Relaxed structures from a DFT study of these cases:
- bis(ethylcyclopentadienyl)ruthenium adsorbed on 4H-SiC(0001), with one OH on each top Si atom
- the reaction O-H* + Ru(EtCp)2 → O-Ru(EtCp)* + EtCpH (Ru(EtCp)2 = bis(ethylcyclopentadienyl)ruthenium) on 4H-SiC(0001), with one OH on each top Si atom

They can include metastable forms and reference structures, such as a clean host or a free molecule. Learned potentials proposed many of the starting structures, and made any amorphous part.

A slab (C62H42O12RuSi48), relaxed in r2SCAN+rVV10 with the first 36 atoms held:
165
Lattice="10.6518 0 0 -5.3259 9.2248 0 0 0 32.5" pbc="T T F"
H 0 0 6
H 5.326 0 6
H 2.663 1.538 6
H 7.989 1.538 6
H 0 3.075 6
H 5.326 3.075 6
H -2.663 4.613 6
H 2.663 4.613 6
H 0 6.15 6
H 5.326 6.15 6
H -2.663 7.688 6
H 2.663 7.688 6
C 0 0 7.098
C 5.326 0 7.098
C 2.663 1.537 7.098
C 7.989 1.537 7.098
C 0 3.075 7.098
C 5.326 3.075 7.098
C -2.663 4.612 7.098
C 2.663 4.612 7.098
C 0 6.15 7.098
C 5.326 6.15 7.098
C -2.663 7.687 7.098
C 2.663 7.687 7.098
Si 3.551 0 7.729
Si 8.876 0 7.729
Si 0.888 1.537 7.729
Si 6.214 1.537 7.729
Si -1.775 3.075 7.729
Si 3.551 3.075 7.729
Si 0.888 4.612 7.729
Si 6.214 4.612 7.729
Si -1.775 6.15 7.729
Si 3.551 6.15 7.729
Si -4.438 7.687 7.729
Si 0.888 7.687 7.729
C 3.551 0.001 9.617
C 8.877 0.001 9.617
C 0.888 1.536 9.617
C 6.214 1.536 9.617
C -1.775 3.076 9.617
C 3.551 3.076 9.617
C 0.888 4.611 9.617
C 6.214 4.611 9.617
C -1.775 6.151 9.616
C 3.551 6.151 9.617
C -4.438 7.686 9.617
C 0.888 7.686 9.617
Si 2.663 1.539 10.247
Si 7.989 1.539 10.246
Si 0.001 3.073 10.246
Si 5.326 3.073 10.246
Si -2.663 4.615 10.245
Si 2.663 4.614 10.246
Si 0 6.148 10.246
Si 5.326 6.148 10.247
Si -2.663 7.689 10.247
Si 2.664 7.689 10.246
Si -5.325 9.223 10.246
Si 0.001 9.223 10.246
C 2.664 1.542 12.13
C 7.99 1.541 12.129
C 0.001 3.07 12.129
C 5.326 3.071 12.129
C -2.662 4.618 12.128
C 2.664 4.616 12.129
C 0 6.146 12.128
C 5.326 6.145 12.13
C -2.663 7.692 12.13
C 2.664 7.691 12.13
C 0.001 9.22 12.13
C 5.327 9.22 12.129
Si 1.776 0.007 12.766
Si 7.102 0.006 12.765
Si 4.439 1.531 12.765
Si 9.765 1.53 12.762
Si 1.776 3.081 12.765
Si 7.102 3.082 12.761
Si -0.888 4.606 12.763
Si 4.439 4.606 12.765
Si -3.55 6.157 12.765
Si 1.775 6.155 12.762
Si -0.887 7.681 12.765
Si 4.439 7.681 12.765
C 7.108 3.094 14.649
C 1.782 0.017 14.659
C 7.108 0.016 14.659
C 4.446 1.521 14.656
C 9.771 1.52 14.653
C 1.781 3.091 14.658
C -0.883 4.596 14.655
C 4.444 4.596 14.657
C -3.545 6.167 14.658
C 1.78 6.164 14.651
C -0.882 7.671 14.656
C 4.444 7.67 14.658
Si 2.678 1.558 15.269
Si 8.002 1.56 15.256
Si 0.012 3.056 15.262
Si 5.341 3.056 15.262
Si -2.651 4.632 15.265
Si 2.675 4.631 15.266
Si 0.012 6.13 15.262
Si 5.339 6.131 15.268
Si -2.65 7.707 15.268
Si 2.674 7.701 15.262
Si -5.314 9.205 15.266
Si 0.013 9.205 15.269
O 2.798 1.636 16.916
O 8.107 1.662 16.902
O 0.104 2.985 16.911
O 5.468 2.988 16.909
O -2.548 4.706 16.915
O 2.776 4.701 16.915
O 0.125 6.059 16.91
O 5.446 6.057 16.917
O 2.775 7.744 16.91
O -2.545 7.783 16.917
O -5.2 9.132 16.913
O 0.114 9.129 16.916
H 2.023 2.027 17.347
H 7.312 2.053 17.301
H -0.707 2.633 17.314
H 4.68 2.631 17.348
H 1.98 5.07 17.329
H 7.306 5.076 17.325
H -0.668 5.695 17.334
H 4.642 5.709 17.332
H 1.939 7.982 17.341
H -3.341 8.154 17.33
H -0.688 8.776 17.332
H 4.661 8.805 17.367
H 7.705 0.237 18.692
H 0.471 1.309 18.818
H 4.942 1.545 19.313
H 1.476 4.175 19.308
H 7.126 2.827 19.445
H -0.993 3.669 19.353
H 0.525 5.623 19.686
C 7.683 0.105 19.762
H 4.693 3.234 19.794
C 0.44 1.302 19.897
C 0.812 4.633 20.046
C 5.136 2.282 20.097
H 3.129 7.247 20.06
C 6.642 2.421 20.34
C -0.41 3.741 20.277
H -4.11 8.482 20.391
C 2.765 8.17 20.488
C 0.83 0.207 20.729
C 7.262 1.107 20.694
C -0.012 2.374 20.733
Ru 9.364 0.628 21.038
H 4.623 1.942 20.998
H -1.07 4.194 21.024
H 1.381 4.76 20.969
H 6.826 3.142 21.142
C 2.598 8.447 21.88
C 7.414 0.552 22.005
C 0.625 0.596 22.088
C 0.108 1.928 22.089
H 2.818 7.772 22.693
H 7.175 1.056 22.93
H -0.148 2.509 22.963
H -4.499 9.216 22.959

A slab (C62H42O12RuSi48), relaxed in r2SCAN+rVV10 with the first 36 atoms held:
165
Lattice="10.6518 0 0 -5.3259 9.2248 0 0 0 32.5" pbc="T T F"
H 0 0 6
H 5.326 0 6
H 2.663 1.538 6
H 7.989 1.538 6
H 0 3.075 6
H 5.326 3.075 6
H -2.663 4.613 6
H 2.663 4.613 6
H 0 6.15 6
H 5.326 6.15 6
H -2.663 7.688 6
H 2.663 7.688 6
C 0 0 7.098
C 5.326 0 7.098
C 2.663 1.537 7.098
C 7.989 1.537 7.098
C 0 3.075 7.098
C 5.326 3.075 7.098
C -2.663 4.612 7.098
C 2.663 4.612 7.098
C 0 6.15 7.098
C 5.326 6.15 7.098
C -2.663 7.687 7.098
C 2.663 7.687 7.098
Si 3.551 0 7.729
Si 8.876 0 7.729
Si 0.888 1.537 7.729
Si 6.214 1.537 7.729
Si -1.775 3.075 7.729
Si 3.551 3.075 7.729
Si 0.888 4.612 7.729
Si 6.214 4.612 7.729
Si -1.775 6.15 7.729
Si 3.551 6.15 7.729
Si -4.438 7.687 7.729
Si 0.888 7.687 7.729
C 3.551 0.001 9.617
C 8.876 0.001 9.617
C 0.888 1.536 9.617
C 6.214 1.536 9.617
C -1.775 3.076 9.617
C 3.551 3.076 9.617
C 0.888 4.611 9.616
C 6.214 4.611 9.617
C -1.775 6.151 9.617
C 3.551 6.151 9.617
C -4.438 7.686 9.617
C 0.888 7.686 9.617
Si 2.663 1.539 10.245
Si 7.989 1.539 10.247
Si 0 3.073 10.246
Si 5.327 3.073 10.246
Si -2.663 4.614 10.247
Si 2.663 4.614 10.246
Si 0 6.148 10.246
Si 5.326 6.148 10.246
Si -2.663 7.689 10.246
Si 2.663 7.689 10.246
Si -5.326 9.223 10.245
Si 0 9.223 10.246
C 2.663 1.542 12.128
C 7.989 1.543 12.131
C 0.001 3.07 12.129
C 5.327 3.07 12.13
C -2.663 4.616 12.132
C 2.663 4.617 12.128
C 0.001 6.144 12.129
C 5.326 6.145 12.129
C -2.662 7.692 12.129
C 2.663 7.691 12.13
C 0.001 9.22 12.128
C 5.326 9.22 12.128
Si 1.775 0.006 12.762
Si 7.102 0.006 12.764
Si 4.438 1.53 12.763
Si 9.765 1.531 12.763
Si 1.775 3.081 12.764
Si 7.102 3.081 12.769
Si -0.887 4.605 12.765
Si 4.438 4.605 12.762
Si -3.55 6.156 12.765
Si 1.775 6.156 12.765
Si -0.887 7.68 12.763
Si 4.438 7.681 12.764
C 1.78 0.017 14.653
C 7.107 0.017 14.656
C 4.443 1.519 14.653
C 9.77 1.52 14.653
C 1.781 3.091 14.656
C 7.106 3.092 14.666
C -0.881 4.595 14.656
C 4.442 4.594 14.651
C -3.545 6.168 14.657
C 1.78 6.166 14.657
C -0.881 7.669 14.654
C 4.443 7.67 14.656
Si 2.674 1.556 15.263
Si 8.003 1.554 15.266
Si 0.012 3.054 15.266
Si 5.333 3.055 15.264
Si -2.65 4.636 15.271
Si 2.675 4.631 15.265
Si 0.012 6.129 15.268
Si 5.336 6.127 15.261
Si -2.65 7.71 15.261
Si 2.675 7.706 15.266
Si -5.314 9.204 15.263
Si 0.013 9.205 15.262
O 2.78 1.625 16.913
O 8.142 1.608 16.913
O 0.11 2.965 16.915
O 5.405 2.976 16.913
O -2.513 4.72 16.913
O 2.781 4.701 16.913
O 5.43 6.04 16.906
O 0.113 6.055 16.917
O -2.539 7.799 16.908
O 2.774 7.778 16.914
O -5.201 9.132 16.911
O 0.12 9.132 16.912
H 1.983 1.991 17.328
H -0.67 2.543 17.31
H 4.601 2.596 17.304
H 1.995 5.084 17.332
H 4.652 5.631 17.318
H -0.687 5.686 17.326
H 1.972 8.134 17.327
H -3.306 8.223 17.324
H -0.686 8.783 17.323
H 4.645 8.797 17.336
H 7.347 1.904 17.38
H 7.384 5.105 17.386
H 6.636 3.403 18.826
H 6.283 7.007 18.821
H -1.352 3.806 19.098
H 3.894 6.692 19.12
H -1.767 7.439 19.392
H 4.339 5.094 19.739
C 7.186 3.452 19.754
C -3.934 7.058 19.808
C -2.059 3.666 19.901
C 3.852 6.039 19.994
C -2.554 7.278 20.113
H 2.798 5.839 20.197
Ru 7.508 5.308 20.847
C 6.003 6.878 21.037
C 6.625 3.335 21.063
C 4.527 6.684 21.199
H 5.584 3.161 21.295
C -1.761 3.68 21.298
H 4.063 7.66 21.39
C -2.407 7.241 21.533
H -0.782 3.826 21.728
C 7.674 3.479 22.027
H 4.351 6.082 22.095
C -3.696 6.996 22.1
H -1.486 7.375 22.08
H -3.924 6.917 23.153
C 7.519 3.355 23.511
H 7.577 2.294 23.783
H 6.511 3.684 23.782
H -2.119 5.192 24.035
H -1.09 3.763 24.126
C -2.098 4.136 24.311
H -2.289 4.052 25.382

A slab (C62H42O12RuSi48), relaxed in r2SCAN+rVV10 with the first 36 atoms held:
165
Lattice="10.6518 0 0 -5.3259 9.2248 0 0 0 32.5" pbc="T T F"
H 0 0 6
H 5.326 0 6
H 2.663 1.538 6
H 7.989 1.538 6
H 0 3.075 6
H 5.326 3.075 6
H -2.663 4.613 6
H 2.663 4.613 6
H 0 6.15 6
H 5.326 6.15 6
H -2.663 7.688 6
H 2.663 7.688 6
C 0 0 7.098
C 5.326 0 7.098
C 2.663 1.537 7.098
C 7.989 1.537 7.098
C 0 3.075 7.098
C 5.326 3.075 7.098
C -2.663 4.612 7.098
C 2.663 4.612 7.098
C 0 6.15 7.098
C 5.326 6.15 7.098
C -2.663 7.687 7.098
C 2.663 7.687 7.098
Si 3.551 0 7.729
Si 8.876 0 7.729
Si 0.888 1.537 7.729
Si 6.214 1.537 7.729
Si -1.775 3.075 7.729
Si 3.551 3.075 7.729
Si 0.888 4.612 7.729
Si 6.214 4.612 7.729
Si -1.775 6.15 7.729
Si 3.551 6.15 7.729
Si -4.438 7.687 7.729
Si 0.888 7.687 7.729
C 3.551 0.001 9.617
C 8.876 0.001 9.617
C 0.888 1.536 9.617
C 6.214 1.536 9.617
C -1.775 3.076 9.617
C 3.551 3.076 9.617
C 0.888 4.611 9.617
C 6.214 4.611 9.616
C -1.775 6.151 9.617
C 3.551 6.151 9.617
C -4.438 7.686 9.616
C 0.888 7.686 9.617
Si 2.663 1.539 10.246
Si 7.989 1.539 10.246
Si 0 3.073 10.246
Si 5.326 3.073 10.246
Si -2.663 4.614 10.246
Si 2.663 4.615 10.247
Si 0.001 6.148 10.247
Si 5.326 6.148 10.245
Si -2.663 7.689 10.245
Si 2.663 7.688 10.247
Si -5.326 9.223 10.246
Si 0 9.223 10.246
C 2.663 1.542 12.129
C 7.989 1.542 12.129
C 0 3.07 12.129
C 5.326 3.07 12.128
C -2.663 4.617 12.128
C 2.663 4.618 12.131
C 0.001 6.145 12.131
C 5.327 6.145 12.128
C -2.663 7.692 12.128
C 2.663 7.691 12.132
C 0 9.221 12.129
C 5.326 9.22 12.129
Si 1.775 0.006 12.763
Si 7.102 0.007 12.764
Si 4.438 1.532 12.763
Si 9.765 1.531 12.764
Si 1.775 3.081 12.764
Si 7.102 3.081 12.763
Si -0.888 4.605 12.763
Si 4.439 4.606 12.763
Si -3.55 6.156 12.763
Si 1.776 6.157 12.77
Si -0.888 7.681 12.762
Si 4.44 7.681 12.764
C 1.78 0.016 14.655
C 7.106 0.019 14.656
C 4.443 1.522 14.655
C 9.77 1.52 14.657
C 1.78 3.091 14.655
C 7.107 3.092 14.655
C -0.883 4.594 14.654
C 4.445 4.596 14.652
C -3.545 6.166 14.655
C 1.781 6.167 14.669
C -0.884 7.67 14.651
C 4.446 7.67 14.654
Si 2.675 1.555 15.264
Si 8.001 1.559 15.266
Si 0.012 3.056 15.263
Si 5.338 3.055 15.264
Si -2.652 4.632 15.264
Si 2.678 4.627 15.264
Si 0.007 6.131 15.266
Si 5.338 6.13 15.265
Si -2.651 7.706 15.263
Si 2.678 7.713 15.268
Si -5.313 9.205 15.267
Si 0.01 9.204 15.259
O 2.772 1.624 16.913
O 8.106 1.643 16.916
O 0.12 2.985 16.914
O 5.454 2.983 16.912
O -2.547 4.704 16.914
O 2.828 4.668 16.909
O 5.438 6.045 16.915
O 0.073 6.052 16.914
O -2.548 7.775 16.911
O 2.82 7.808 16.909
O -5.21 9.132 16.916
O 0.107 9.122 16.904
H 1.965 1.967 17.326
H 7.328 2.054 17.326
H -0.684 2.631 17.327
H 4.645 2.663 17.34
H 7.306 5.067 17.328
H 4.654 5.638 17.318
H -0.735 5.679 17.304
H -3.336 8.156 17.329
H -0.68 8.738 17.321
H 4.636 8.773 17.324
H 2.031 4.923 17.394
H 2.068 8.201 17.379
H 1.51 6.449 18.644
H 6.195 0.761 18.91
H 4.123 6.99 19.143
H 3.763 0.632 19.152
H -1.081 8.178 19.421
H 8.744 1.28 19.614
H 0.113 3.998 19.636
C 1.997 6.442 19.607
C 6.587 0.756 19.916
C 3.372 6.734 19.875
C -1.599 9.031 19.865
H -2.647 8.758 19.997
C 7.94 1.027 20.29
H -0.724 6.253 20.328
C -0.201 4.192 20.666
H -1.232 3.853 20.776
C 1.338 6.163 20.847
Ru 2.112 8.21 20.863
C -0.071 5.683 20.994
C 5.837 0.458 21.101
C 4.366 0.189 21.194
H 0.43 3.591 21.324
C 3.568 6.644 21.287
H 3.87 1.086 21.586
C 8.038 0.9 21.71
H 4.497 6.813 21.811
C 2.317 6.293 21.883
H -1.129 8.626 21.934
H -0.418 5.875 22.013
C 6.745 0.545 22.206
H 8.93 1.041 22.301
H 2.135 6.149 22.938
H 6.489 0.374 23.242

A slab (C62H42O12RuSi48), relaxed in r2SCAN+rVV10 with the first 36 atoms held:
165
Lattice="10.6518 0 0 -5.3259 9.2248 0 0 0 32.5" pbc="T T F"
H 0 0 6
H 5.326 0 6
H 2.663 1.538 6
H 7.989 1.538 6
H 0 3.075 6
H 5.326 3.075 6
H -2.663 4.613 6
H 2.663 4.613 6
H 0 6.15 6
H 5.326 6.15 6
H -2.663 7.688 6
H 2.663 7.688 6
C 0 0 7.098
C 5.326 0 7.098
C 2.663 1.537 7.098
C 7.989 1.537 7.098
C 0 3.075 7.098
C 5.326 3.075 7.098
C -2.663 4.612 7.098
C 2.663 4.612 7.098
C 0 6.15 7.098
C 5.326 6.15 7.098
C -2.663 7.687 7.098
C 2.663 7.687 7.098
Si 3.551 0 7.729
Si 8.876 0 7.729
Si 0.888 1.537 7.729
Si 6.214 1.537 7.729
Si -1.775 3.075 7.729
Si 3.551 3.075 7.729
Si 0.888 4.612 7.729
Si 6.214 4.612 7.729
Si -1.775 6.15 7.729
Si 3.551 6.15 7.729
Si -4.438 7.687 7.729
Si 0.888 7.687 7.729
C 3.551 0.001 9.617
C 8.877 0.001 9.617
C 0.888 1.536 9.617
C 6.214 1.536 9.617
C -1.775 3.076 9.617
C 3.551 3.076 9.617
C 0.888 4.611 9.617
C 6.214 4.611 9.617
C -1.775 6.151 9.617
C 3.55 6.151 9.617
C -4.438 7.686 9.616
C 0.888 7.686 9.617
Si 2.663 1.539 10.246
Si 7.989 1.539 10.247
Si 0 3.073 10.246
Si 5.326 3.073 10.246
Si -2.663 4.614 10.246
Si 2.663 4.614 10.246
Si 0 6.148 10.246
Si 5.326 6.148 10.245
Si -2.663 7.689 10.245
Si 2.663 7.689 10.246
Si -5.326 9.223 10.245
Si 0.001 9.223 10.247
C 2.663 1.542 12.129
C 7.989 1.542 12.131
C 0.001 3.07 12.129
C 5.326 3.07 12.129
C -2.662 4.617 12.129
C 2.663 4.617 12.13
C 0 6.145 12.129
C 5.326 6.144 12.127
C -2.662 7.692 12.128
C 2.662 7.692 12.13
C 0.001 9.22 12.13
C 5.327 9.22 12.128
Si 1.776 0.007 12.762
Si 7.101 0.006 12.767
Si 4.438 1.531 12.765
Si 9.765 1.53 12.765
Si 1.775 3.081 12.765
Si 7.101 3.082 12.765
Si -0.886 4.605 12.764
Si 4.438 4.606 12.764
Si -3.551 6.157 12.761
Si 1.775 6.156 12.764
Si -0.887 7.681 12.764
Si 4.439 7.68 12.761
C 4.443 7.668 14.649
C 1.782 0.018 14.654
C 7.106 0.017 14.663
C 4.443 1.52 14.656
C 9.77 1.518 14.656
C 1.78 3.091 14.658
C 7.105 3.094 14.656
C -0.881 4.594 14.656
C 4.443 4.595 14.656
C -3.547 6.169 14.651
C 1.781 6.166 14.656
C -0.882 7.67 14.655
Si 2.674 1.557 15.267
Si 8 1.561 15.266
Si 0.011 3.053 15.269
Si 5.337 3.055 15.267
Si -2.651 4.635 15.259
Si 2.675 4.631 15.267
Si 0.012 6.13 15.264
Si 5.337 6.129 15.261
Si -2.651 7.707 15.262
Si 2.677 7.705 15.264
Si 0.01 9.205 15.268
Si 5.338 9.2 15.259
O 2.775 1.628 16.916
O 8.13 1.643 16.907
O 0.113 2.971 16.919
O 5.429 2.981 16.916
O -2.545 4.727 16.904
O 2.777 4.701 16.916
O 0.121 6.061 16.913
O 5.443 6.06 16.911
O -2.544 7.779 16.911
O 2.816 7.76 16.91
O -5.215 9.092 16.908
O 0.095 9.129 16.917
H 1.988 2.013 17.333
H -0.679 2.589 17.332
H 4.638 2.592 17.322
H 1.98 5.066 17.331
H 7.334 5.139 17.321
H -0.692 5.734 17.329
H 4.647 5.694 17.328
H -3.34 8.146 17.326
H 4.683 8.609 17.287
H -0.708 8.755 17.314
H 7.367 2.009 17.381
H 2.032 8.086 17.375
H 9.248 0.586 18.762
H 6.49 3.895 19.022
H 6.601 0.245 19.096
H -1.476 4.176 19.12
H 0.89 0.843 19.227
C 8.75 0.456 19.708
C 7.341 0.287 19.882
C 7.098 3.926 19.915
C -2.131 4.068 19.97
H 0.573 2.35 20.087
C 0.967 1.337 20.198
H 2.026 1.401 20.455
Ru 7.966 2.146 20.836
C 9.374 0.482 20.995
C 7.084 0.204 21.285
C 0.191 0.574 21.267
C 6.619 3.809 21.256
C -1.741 4.037 21.343
H -4.731 8.781 21.348
H 5.586 3.685 21.544
H 6.117 0.072 21.746
H -0.733 4.126 21.72
C 8.334 0.324 21.968
C 7.737 3.874 22.15
H 0.339 1.041 22.245
H 8.479 0.295 23.039
C 7.703 3.856 23.646
H 6.543 2.044 23.852
H 8.65 3.446 24.009
H 5.58 3.518 23.963
H 7.66 4.89 24.01
C 6.538 3.068 24.23
H 6.595 3.037 25.319

A slab (C62H42O12RuSi48), relaxed in r2SCAN+rVV10 with the first 36 atoms held:
165
Lattice="10.6518 0 0 -5.3259 9.2248 0 0 0 32.5" pbc="T T F"
H 0 0 6
H 5.326 0 6
H 2.663 1.538 6
H 7.989 1.538 6
H 0 3.075 6
H 5.326 3.075 6
H -2.663 4.613 6
H 2.663 4.613 6
H 0 6.15 6
H 5.326 6.15 6
H -2.663 7.688 6
H 2.663 7.688 6
C 0 0 7.098
C 5.326 0 7.098
C 2.663 1.537 7.098
C 7.989 1.537 7.098
C 0 3.075 7.098
C 5.326 3.075 7.098
C -2.663 4.612 7.098
C 2.663 4.612 7.098
C 0 6.15 7.098
C 5.326 6.15 7.098
C -2.663 7.687 7.098
C 2.663 7.687 7.098
Si 3.551 0 7.729
Si 8.876 0 7.729
Si 0.888 1.537 7.729
Si 6.214 1.537 7.729
Si -1.775 3.075 7.729
Si 3.551 3.075 7.729
Si 0.888 4.612 7.729
Si 6.214 4.612 7.729
Si -1.775 6.15 7.729
Si 3.551 6.15 7.729
Si -4.438 7.687 7.729
Si 0.888 7.687 7.729
C 3.551 0.001 9.617
C 8.877 0.001 9.617
C 0.888 1.537 9.617
C 6.214 1.536 9.617
C -1.775 3.076 9.617
C 3.551 3.076 9.617
C 0.888 4.611 9.617
C 6.214 4.611 9.617
C -1.775 6.151 9.617
C 3.551 6.151 9.616
C -4.438 7.687 9.617
C 0.888 7.686 9.617
Si 2.663 1.539 10.246
Si 7.99 1.539 10.246
Si 0 3.073 10.247
Si 5.326 3.073 10.246
Si -2.663 4.614 10.247
Si 2.663 4.614 10.245
Si 0 6.148 10.246
Si 5.327 6.148 10.245
Si -2.663 7.689 10.247
Si 2.663 7.689 10.246
Si -5.325 9.224 10.246
Si 0 9.223 10.247
C 2.663 1.542 12.13
C 7.99 1.542 12.129
C 0 3.071 12.13
C 5.327 3.07 12.13
C -2.662 4.617 12.13
C 2.663 4.616 12.127
C -0.001 6.146 12.129
C 5.327 6.146 12.127
C -2.662 7.692 12.13
C 2.663 7.691 12.129
C 0 9.221 12.13
C 5.327 9.221 12.129
Si 1.776 0.006 12.765
Si 7.102 0.006 12.764
Si 4.438 1.531 12.766
Si 9.765 1.531 12.766
Si 1.775 3.081 12.764
Si 7.103 3.08 12.765
Si -0.887 4.606 12.766
Si 4.438 4.608 12.761
Si -3.55 6.156 12.765
Si 1.775 6.155 12.762
Si -0.887 7.681 12.766
Si 4.44 7.682 12.761
C 4.443 4.6 14.649
C 1.781 0.016 14.657
C 7.107 0.015 14.654
C 4.443 1.523 14.66
C 9.77 1.521 14.66
C 1.781 3.092 14.655
C 7.109 3.09 14.656
C -0.882 4.596 14.659
C -3.544 6.166 14.657
C 1.779 6.164 14.653
C -0.881 7.672 14.658
C 4.445 7.672 14.651
Si 2.673 1.557 15.266
Si 8.001 1.554 15.268
Si 0.013 3.057 15.267
Si 5.339 3.063 15.257
Si -2.651 4.631 15.269
Si 2.676 4.631 15.262
Si 0.013 6.132 15.267
Si 5.338 6.133 15.264
Si -2.65 7.707 15.268
Si 2.676 7.702 15.253
Si -5.314 9.204 15.267
Si 0.014 9.207 15.267
O 2.753 1.635 16.916
O 8.118 1.617 16.915
O 0.126 2.985 16.916
O 5.455 3.026 16.9
O -2.546 4.713 16.918
O 2.794 4.694 16.91
O 0.116 6.059 16.918
O 5.443 6.071 16.913
O -2.541 7.78 16.916
O 2.79 7.752 16.899
O -5.215 9.118 16.918
O 0.139 9.137 16.913
H 1.951 2.017 17.31
H -0.671 2.637 17.346
H 1.998 5.041 17.342
H 7.307 5.085 17.323
H -0.686 5.696 17.326
H 4.64 5.729 17.336
H -3.342 8.13 17.337
H 1.982 8.071 17.33
H 4.66 8.696 17.317
H 7.303 1.88 17.372
H 4.623 2.825 17.352
H -0.66 8.817 17.358
H 8.232 0.127 18.846
H 4.261 1.604 18.889
H 0.834 7.647 19.22
H 2.407 0.255 19.318
H -0.422 1.338 19.291
H 6.337 3.305 19.253
C 4.668 1.928 19.835
H 9.079 2.563 19.844
C 2.519 9.018 19.795
C 5.775 2.811 20.031
C 1.416 8.13 19.993
H -1.818 8.276 19.995
C -0.726 1.941 20.15
C -2.67 8.922 20.224
H 0.109 2.597 20.403
H -3.525 8.289 20.47
Ru 6.264 0.851 20.871
C 8.344 0.193 21.075
C 4.187 1.506 21.115
C 9.542 1.056 21.331
C 2.993 0.64 21.374
C 5.986 2.94 21.436
C 1.225 7.978 21.399
H 10.39 0.407 21.582
H 2.13 1.289 21.571
H 6.741 3.548 21.911
H 0.476 7.363 21.874
C 5.011 2.135 22.102
C 2.209 8.773 22.064
H 9.356 1.669 22.217
H 3.161 0.071 22.292
H 2.335 8.863 23.132
H 4.899 2.028 23.171

A slab (C62H42O12RuSi48), relaxed in r2SCAN+rVV10 with the first 36 atoms held:
165
Lattice="10.6518 0 0 -5.3259 9.2248 0 0 0 32.5" pbc="T T F"
H 0 0 6
H 5.326 0 6
H 2.663 1.538 6
H 7.989 1.538 6
H 0 3.075 6
H 5.326 3.075 6
H -2.663 4.613 6
H 2.663 4.613 6
H 0 6.15 6
H 5.326 6.15 6
H -2.663 7.688 6
H 2.663 7.688 6
C 0 0 7.098
C 5.326 0 7.098
C 2.663 1.537 7.098
C 7.989 1.537 7.098
C 0 3.075 7.098
C 5.326 3.075 7.098
C -2.663 4.612 7.098
C 2.663 4.612 7.098
C 0 6.15 7.098
C 5.326 6.15 7.098
C -2.663 7.687 7.098
C 2.663 7.687 7.098
Si 3.551 0 7.729
Si 8.876 0 7.729
Si 0.888 1.537 7.729
Si 6.214 1.537 7.729
Si -1.775 3.075 7.729
Si 3.551 3.075 7.729
Si 0.888 4.612 7.729
Si 6.214 4.612 7.729
Si -1.775 6.15 7.729
Si 3.551 6.15 7.729
Si -4.438 7.687 7.729
Si 0.888 7.687 7.729
C 3.551 0.001 9.617
C 8.877 0.001 9.617
C 0.888 1.536 9.617
C 6.214 1.536 9.617
C -1.775 3.076 9.617
C 3.551 3.076 9.617
C 0.888 4.612 9.616
C 6.214 4.611 9.617
C -1.775 6.151 9.617
C 3.551 6.151 9.617
C -4.438 7.686 9.617
C 0.888 7.686 9.617
Si 2.663 1.539 10.246
Si 7.989 1.539 10.246
Si 0.001 3.074 10.245
Si 5.326 3.073 10.247
Si -2.663 4.614 10.246
Si 2.663 4.614 10.246
Si 0 6.148 10.246
Si 5.326 6.148 10.246
Si -2.663 7.689 10.246
Si 2.663 7.689 10.246
Si -5.325 9.223 10.245
Si 0 9.223 10.246
C 2.663 1.542 12.13
C 7.989 1.542 12.129
C 0.001 3.071 12.127
C 5.326 3.07 12.13
C -2.663 4.617 12.13
C 2.663 4.617 12.129
C 0 6.146 12.13
C 5.326 6.145 12.13
C -2.662 7.692 12.13
C 2.663 7.692 12.129
C 0 9.22 12.13
C 5.327 9.219 12.128
Si 1.776 0.007 12.765
Si 7.101 0.006 12.764
Si 4.439 1.531 12.765
Si 9.766 1.531 12.759
Si 1.776 3.082 12.764
Si 7.101 3.081 12.766
Si -0.887 4.606 12.763
Si 4.439 4.606 12.765
Si -3.551 6.157 12.765
Si 1.776 6.157 12.765
Si -0.887 7.681 12.765
Si 4.438 7.681 12.764
C 9.772 1.521 14.645
C 1.781 0.017 14.657
C 7.106 0.017 14.655
C 4.444 1.521 14.658
C 1.781 3.093 14.655
C 7.106 3.092 14.659
C -0.882 4.596 14.654
C 4.444 4.596 14.656
C -3.545 6.167 14.657
C 1.781 6.168 14.657
C -0.882 7.671 14.658
C 4.443 7.67 14.656
Si 2.675 1.559 15.266
Si 8.005 1.556 15.258
Si 0.011 3.054 15.262
Si 5.337 3.056 15.27
Si -2.65 4.632 15.264
Si 2.675 4.633 15.265
Si 0.012 6.13 15.265
Si 5.338 6.13 15.266
Si -2.651 7.707 15.266
Si 2.675 7.708 15.267
Si -5.315 9.207 15.261
Si 0.013 9.206 15.265
O 2.772 1.645 16.917
O 8.169 1.602 16.893
O 0.116 2.982 16.909
O 5.425 2.986 16.918
O -2.54 4.714 16.912
O 2.77 4.712 16.916
O 5.441 6.049 16.915
O 0.106 6.05 16.916
O -2.55 7.788 16.916
O 2.771 7.781 16.917
O -5.211 9.129 16.909
O 0.114 9.13 16.916
H 1.99 2.061 17.314
H -0.678 2.618 17.336
H 4.628 2.602 17.317
H 1.978 5.108 17.313
H 7.306 5.061 17.325
H -0.698 5.673 17.31
H 4.64 5.681 17.321
H -3.353 8.15 17.322
H 1.984 8.178 17.324
H -0.682 8.752 17.321
H 4.619 8.829 17.329
H 7.415 1.917 17.412
H 0.773 1.102 18.951
H 1.141 3.538 19.292
H 6.773 3.481 19.599
H -1.231 3.977 19.574
C 7.557 2.751 19.732
C -1.689 3.011 19.717
C 7.373 1.347 19.936
C 0.493 1.561 19.907
C -0.991 1.772 19.912
C 8.666 0.749 20.048
H 6.426 0.831 19.985
C 1.3 2.837 20.115
H 2.369 2.618 20.161
H 3.539 8.923 20.198
H 0.748 0.827 20.677
H 1.01 3.336 21.042
Ru 8.407 2.198 21.656
H 5.134 8.812 22.475
H 0.899 1.824 23.041
H 7.315 4.479 23.119
H -0.666 4.105 23.202
C -1.419 3.338 23.313
C 7.82 3.538 23.27
C 9.494 1.947 23.536
H 6.131 2.083 23.486
C 7.193 2.27 23.464
H -4.096 8.655 23.521
C -5.113 9.046 23.462
C 8.222 1.292 23.628
C 0.192 1.324 23.71
H 8.065 0.238 23.793
H 4.938 8.515 24.202
H 0.546 1.526 24.729
